Relaxed structures from a DFT study of Ca on Hf's site next to Si on Hf's site in HfO2 (P21/c)

They can include metastable forms, forms that only their symmetry keeps from distorting, and reference structures, such as a clean host or a free molecule. Many lattices were held, and may come from another functional. Learned potentials proposed many of the starting structures, and made any amorphous part.

A supercell with the defect (1 Ca, 30 Hf, 64 O and 1 Si atoms, charge -2), relaxed in r2SCAN:
96
Lattice="1.7293 0 -10.4475 9.3624 0 5.2101 -5.1136 -10.3633 0.0068" pbc="T T T"
O -1.254 -8.723 -9.643
Hf 0.364 -2.441 -9.39
Hf -2.49 -10.157 -8.922
O -0.763 -6.05 -8.649
O 4.349 -0.864 -8.648
O 1.06 -9.051 -7.938
O 0.907 -3.772 -7.881
O 1.474 -6.596 -7.675
O 1.535 -1.308 -7.73
O -1.752 -9.504 -7.015
O 3.264 -4.332 -6.864
Hf -0.014 -5.39 -6.769
Hf 5.084 -0.241 -6.771
Si 4.523 -5.32 -6.627
Hf 7.261 -2.874 -6.418
Hf 2.169 -7.99 -6.305
Hf 2.101 -2.787 -6.318
O 3.885 -1.754 -6.062
O -1.194 -6.921 -6.033
O 3.905 -6.691 -5.902
O 5.573 -4.362 -5.672
O 5.704 -9.152 -5.313
O 0.648 -9.136 -5.344
O 0.593 -3.935 -5.309
O 1.115 -6.444 -5.1
O 6.179 -1.335 -5.137
O 1.102 -1.242 -5.105
O 6.343 -6.673 -4.956
O 7.899 -3.489 -4.497
O -2.168 -8.638 -4.405
O 2.954 -8.649 -4.439
O 2.878 -3.422 -4.387
Hf 4.688 -7.561 -4.098
Hf -0.447 -7.54 -4.128
Hf -0.468 -2.385 -4.125
Hf 4.578 -2.343 -4.149
Hf 6.849 -5.067 -3.769
Hf 1.766 -10.156 -3.708
Hf -3.382 -10.12 -3.664
Hf 1.745 -4.965 -3.684
O -1.532 -5.996 -3.452
O 3.487 -0.833 -3.458
O 8.576 -0.888 -3.435
O 3.446 -6.103 -3.347
O 5.304 -3.858 -2.867
O 0.212 -9.019 -2.731
O 5.307 -9.029 -2.697
O 0.204 -3.842 -2.728
O 0.726 -6.519 -2.495
O 5.768 -6.522 -2.472
O 0.673 -1.323 -2.49
O 5.791 -1.328 -2.528
O -2.594 -9.489 -1.816
O 2.527 -9.461 -1.81
O 7.571 -4.364 -1.846
O 2.508 -4.295 -1.82
Hf -0.871 -5.411 -1.507
Hf 4.217 -5.388 -1.52
Hf 4.253 -0.187 -1.537
Hf 9.342 -0.205 -1.535
Hf 6.447 -7.991 -1.068
Hf 1.333 -2.811 -1.056
Hf 6.465 -2.826 -1.144
Hf 1.345 -7.943 -1.034
O 3.07 -1.677 -0.886
O -2.085 -6.895 -0.787
O 8.179 -1.726 -0.838
O 2.989 -6.758 -0.616
O -0.325 -3.869 -0.183
O 4.9 -3.899 -0.219
O -0.203 -9.121 -0.105
O 4.862 -9.086 -0.077
O 0.185 -6.53 0.031
O 5.361 -6.417 0.068
O 0.202 -1.273 0.123
O 5.406 -1.231 0.075
O 2.135 -3.357 0.743
O 7.207 -3.461 0.755
O 2.076 -8.555 0.888
Hf 3.814 -2.346 1.022
Hf -1.316 -7.561 1.086
Hf 3.861 -7.479 1.209
Hf 0.905 -10.125 1.528
Ca 0.943 -5.025 1.489
Hf 6.017 -4.984 1.524
O 7.726 -0.861 1.788
O 2.947 -5.953 2.285
O 4.603 -3.712 2.338
O 4.393 -9.058 2.532
O 5.298 -6.69 2.574
O 4.947 -1.268 2.723
O 1.667 -9.437 3.427
O 6.78 -4.33 3.394
Hf 8.456 -0.239 3.711
Hf 5.566 -7.968 4.134
O 7.227 -1.74 4.368

A supercell with the defect (1 Ca, 30 Hf, 64 O and 1 Si atoms, charge -2), relaxed in HSE06:
96
Lattice="1.7293 0 -10.4475 9.3624 0 5.2101 -5.1136 -10.3633 0.0068" pbc="T T T"
O -1.241 -8.741 -9.662
Hf 0.361 -2.444 -9.39
Hf -2.486 -10.157 -8.922
O -0.773 -6.066 -8.632
O 4.339 -0.881 -8.63
O 1.07 -9.052 -7.945
O 0.913 -3.77 -7.883
O 1.463 -6.597 -7.667
O 1.527 -1.304 -7.719
O -1.739 -9.485 -7.034
O 3.279 -4.314 -6.878
Hf -0.018 -5.389 -6.77
Hf 5.08 -0.243 -6.771
Si 4.522 -5.318 -6.625
Hf 7.268 -2.876 -6.422
Hf 2.169 -7.993 -6.305
Hf 2.104 -2.788 -6.315
O -1.203 -6.905 -6.015
O 3.872 -1.733 -6.04
O 3.896 -6.676 -5.887
O 5.584 -4.372 -5.687
O 0.661 -9.139 -5.351
O 5.716 -9.154 -5.32
O 0.603 -3.936 -5.314
O 1.106 -6.448 -5.092
O 6.167 -1.342 -5.128
O 1.089 -1.245 -5.097
O 6.338 -6.684 -4.942
O 2.964 -8.662 -4.454
O 7.908 -3.509 -4.517
O -2.157 -8.653 -4.423
O 2.886 -3.435 -4.399
Hf 4.684 -7.561 -4.095
Hf -0.45 -7.539 -4.128
Hf -0.473 -2.385 -4.125
Hf 4.569 -2.337 -4.142
Hf 6.852 -5.07 -3.767
Hf 1.771 -10.155 -3.705
Hf -3.379 -10.118 -3.663
Hf 1.75 -4.966 -3.682
O -1.536 -6.011 -3.435
O 8.567 -0.903 -3.42
O 3.474 -0.846 -3.438
O 3.436 -6.118 -3.328
O 5.313 -3.857 -2.879
O 0.222 -9.021 -2.739
O 5.317 -9.03 -2.704
O 0.215 -3.844 -2.736
O 0.719 -6.516 -2.486
O 5.757 -6.519 -2.464
O 0.662 -1.319 -2.483
O 5.779 -1.324 -2.519
O 7.579 -4.35 -1.864
O -2.584 -9.469 -1.835
O 2.537 -9.448 -1.825
O 2.517 -4.28 -1.835
Hf -0.872 -5.411 -1.505
Hf 4.21 -5.39 -1.516
Hf 4.248 -0.184 -1.536
Hf 9.338 -0.207 -1.535
Hf 6.453 -7.991 -1.068
Hf 1.337 -2.81 -1.056
Hf 6.469 -2.827 -1.145
Hf 1.351 -7.941 -1.03
O 3.058 -1.655 -0.869
O -2.098 -6.876 -0.769
O 8.169 -1.711 -0.822
O 2.98 -6.744 -0.597
O -0.317 -3.866 -0.191
O 4.909 -3.897 -0.231
O -0.19 -9.12 -0.112
O 4.875 -9.086 -0.083
O 0.177 -6.536 0.035
O 5.351 -6.418 0.074
O 0.19 -1.276 0.132
O 5.393 -1.231 0.083
O 7.218 -3.478 0.736
O 2.149 -3.369 0.723
O 2.086 -8.568 0.874
Hf 3.811 -2.345 1.02
Hf -1.322 -7.562 1.086
Hf 3.862 -7.478 1.213
Hf 0.909 -10.125 1.53
Ca 0.947 -5.027 1.489
Hf 6.025 -4.987 1.524
O 7.714 -0.878 1.806
O 2.942 -5.967 2.297
O 4.624 -3.705 2.325
O 4.4 -9.061 2.527
O 5.296 -6.692 2.574
O 4.936 -1.265 2.733
O 1.673 -9.426 3.415
O 6.793 -4.316 3.375
Hf 8.452 -0.239 3.712
Hf 5.57 -7.964 4.135
O 7.219 -1.729 4.384

A supercell with the defect (1 Ca, 30 Hf, 64 O and 1 Si atoms, charge -2), relaxed in PBEsol:
96
Lattice="1.7293 0 -10.4475 9.3624 0 5.2101 -5.1136 -10.3633 0.0068" pbc="T T T"
O -1.255 -8.719 -9.644
Hf 0.369 -2.436 -9.387
Hf -2.492 -10.152 -8.924
O -0.767 -6.05 -8.648
O 4.348 -0.862 -8.647
O 1.06 -9.05 -7.936
O 0.91 -3.774 -7.878
O 1.472 -6.595 -7.679
O 1.534 -1.312 -7.734
O -1.75 -9.505 -7.017
O 3.273 -4.324 -6.869
Hf -0.012 -5.395 -6.767
Hf 5.087 -0.245 -6.77
Si 4.539 -5.322 -6.63
Hf 7.259 -2.877 -6.413
Hf 2.168 -7.994 -6.307
Hf 2.099 -2.791 -6.317
O 3.883 -1.75 -6.057
O -1.196 -6.922 -6.032
O 3.903 -6.699 -5.904
O 5.586 -4.35 -5.657
O 5.704 -9.151 -5.313
O 0.648 -9.135 -5.343
O 0.594 -3.937 -5.307
O 1.114 -6.442 -5.104
O 6.181 -1.329 -5.137
O 1.101 -1.242 -5.107
O 6.339 -6.666 -4.963
O 7.903 -3.485 -4.493
O -2.166 -8.639 -4.405
O 2.955 -8.647 -4.44
O 2.881 -3.421 -4.387
Hf 4.691 -7.557 -4.098
Hf -0.446 -7.534 -4.128
Hf -0.467 -2.38 -4.125
Hf 4.582 -2.337 -4.147
Hf 6.847 -5.06 -3.767
Hf -3.384 -10.117 -3.664
Hf 1.764 -10.15 -3.708
Hf 1.744 -4.961 -3.685
O -1.536 -5.994 -3.45
O 3.485 -0.833 -3.454
O 3.448 -6.097 -3.352
O 8.575 -0.887 -3.434
O 5.303 -3.855 -2.857
O 0.212 -9.017 -2.728
O 5.307 -9.03 -2.696
O 0.204 -3.841 -2.726
O 0.724 -6.52 -2.498
O 5.769 -6.524 -2.475
O 0.672 -1.323 -2.493
O 5.79 -1.329 -2.529
O -2.594 -9.491 -1.815
O 2.528 -9.464 -1.811
O 7.572 -4.367 -1.845
O 2.507 -4.3 -1.818
Hf -0.869 -5.413 -1.507
Hf 4.218 -5.393 -1.52
Hf 4.254 -0.193 -1.535
Hf 9.343 -0.212 -1.536
Hf 6.446 -7.997 -1.069
Hf 1.329 -2.816 -1.056
Hf 6.461 -2.831 -1.143
Hf 1.341 -7.95 -1.037
O 3.068 -1.681 -0.885
O -2.089 -6.894 -0.788
O 8.177 -1.729 -0.837
O 2.992 -6.77 -0.625
O -0.327 -3.869 -0.181
O 4.899 -3.904 -0.209
O -0.205 -9.121 -0.103
O 4.864 -9.09 -0.077
O 0.187 -6.526 0.03
O 5.361 -6.419 0.066
O 0.202 -1.272 0.121
O 5.403 -1.231 0.073
O 2.131 -3.357 0.744
O 7.207 -3.462 0.755
O 2.078 -8.56 0.883
Hf 3.812 -2.344 1.024
Hf -1.316 -7.556 1.085
Hf 3.864 -7.481 1.203
Hf 0.902 -10.122 1.528
Ca 0.935 -5.019 1.493
Hf 6.011 -4.98 1.522
O 7.722 -0.863 1.79
O 2.94 -5.96 2.27
O 4.591 -3.719 2.348
O 4.393 -9.058 2.533
O 5.294 -6.687 2.573
O 4.945 -1.273 2.72
O 1.667 -9.44 3.426
O 6.78 -4.329 3.392
Hf 8.457 -0.244 3.711
Hf 5.562 -7.971 4.132
O 7.226 -1.741 4.37

A supercell with the defect (1 Ca, 30 Hf, 64 O and 1 Si atoms, charge -2), relaxed in RPBE:
96
Lattice="1.7293 0 -10.4475 9.3624 0 5.2101 -5.1136 -10.3633 0.0068" pbc="T T T"
O -1.279 -8.684 -9.605
Hf 0.368 -2.44 -9.389
Hf -2.495 -10.157 -8.923
O -0.742 -6.011 -8.688
O 4.372 -0.828 -8.684
O 1.045 -9.047 -7.93
O 0.902 -3.774 -7.879
O 1.491 -6.593 -7.69
O 1.547 -1.318 -7.745
O -1.778 -9.546 -6.978
Hf -0.008 -5.391 -6.771
O 3.244 -4.361 -6.836
Hf 5.088 -0.239 -6.774
Si 4.542 -5.321 -6.632
Hf 7.25 -2.872 -6.411
Hf 2.169 -7.986 -6.308
Hf 2.101 -2.787 -6.321
O -1.173 -6.956 -6.07
O 3.915 -1.795 -6.102
O 3.928 -6.723 -5.938
O 5.557 -4.334 -5.637
O 0.632 -9.133 -5.338
O 5.688 -9.15 -5.307
O 0.579 -3.938 -5.304
O 1.128 -6.437 -5.112
O 6.197 -1.32 -5.149
O 1.118 -1.236 -5.117
O 6.345 -6.645 -4.991
O 7.878 -3.449 -4.461
O -2.188 -8.609 -4.374
O 2.938 -8.621 -4.413
O 2.857 -3.388 -4.353
Hf 4.592 -2.352 -4.16
Hf 4.695 -7.558 -4.106
Hf -0.446 -7.537 -4.132
Hf -0.465 -2.384 -4.127
Hf 6.846 -5.06 -3.769
Hf 1.762 -10.153 -3.711
Hf -3.383 -10.124 -3.665
Hf 1.742 -4.963 -3.686
O -1.522 -5.964 -3.487
O 8.596 -0.857 -3.466
O 3.514 -0.805 -3.499
O 3.464 -6.074 -3.381
O 5.287 -3.858 -2.846
O 0.197 -9.015 -2.723
O 5.292 -9.025 -2.69
O 0.189 -3.839 -2.719
O 0.735 -6.525 -2.509
O 5.786 -6.528 -2.486
O 0.687 -1.329 -2.501
O 5.809 -1.338 -2.542
O -2.618 -9.532 -1.781
O 2.508 -9.488 -1.78
O 7.553 -4.395 -1.813
O 2.484 -4.332 -1.786
Hf -0.869 -5.409 -1.51
Hf 4.223 -5.389 -1.525
Hf 4.257 -0.196 -1.543
Hf 9.343 -0.206 -1.537
Hf 6.442 -7.994 -1.067
Hf 1.329 -2.814 -1.053
Hf 6.459 -2.827 -1.141
Hf 1.338 -7.945 -1.038
O 8.198 -1.758 -0.869
O 3.097 -1.726 -0.924
O -2.058 -6.937 -0.826
O 3.005 -6.788 -0.646
O -0.338 -3.876 -0.171
O 4.883 -3.907 -0.196
O -0.221 -9.125 -0.099
O 4.841 -9.089 -0.069
O 0.202 -6.513 0.027
O 5.375 -6.415 0.06
O 0.215 -1.267 0.111
O 5.42 -1.229 0.063
O 7.181 -3.427 0.792
O 2.106 -3.328 0.781
O 2.049 -8.52 0.921
Hf 3.815 -2.353 1.025
Hf -1.31 -7.557 1.084
Hf 3.856 -7.481 1.205
Hf 0.902 -10.125 1.525
Ca 0.943 -5.022 1.493
Hf 6.002 -4.981 1.529
O 7.749 -0.826 1.753
O 2.951 -5.925 2.255
O 4.558 -3.731 2.369
O 4.38 -9.053 2.539
O 5.297 -6.685 2.576
O 4.961 -1.278 2.708
O 6.753 -4.36 3.429
O 1.651 -9.463 3.453
Hf 8.459 -0.241 3.708
Hf 5.562 -7.97 4.131
O 7.242 -1.764 4.337
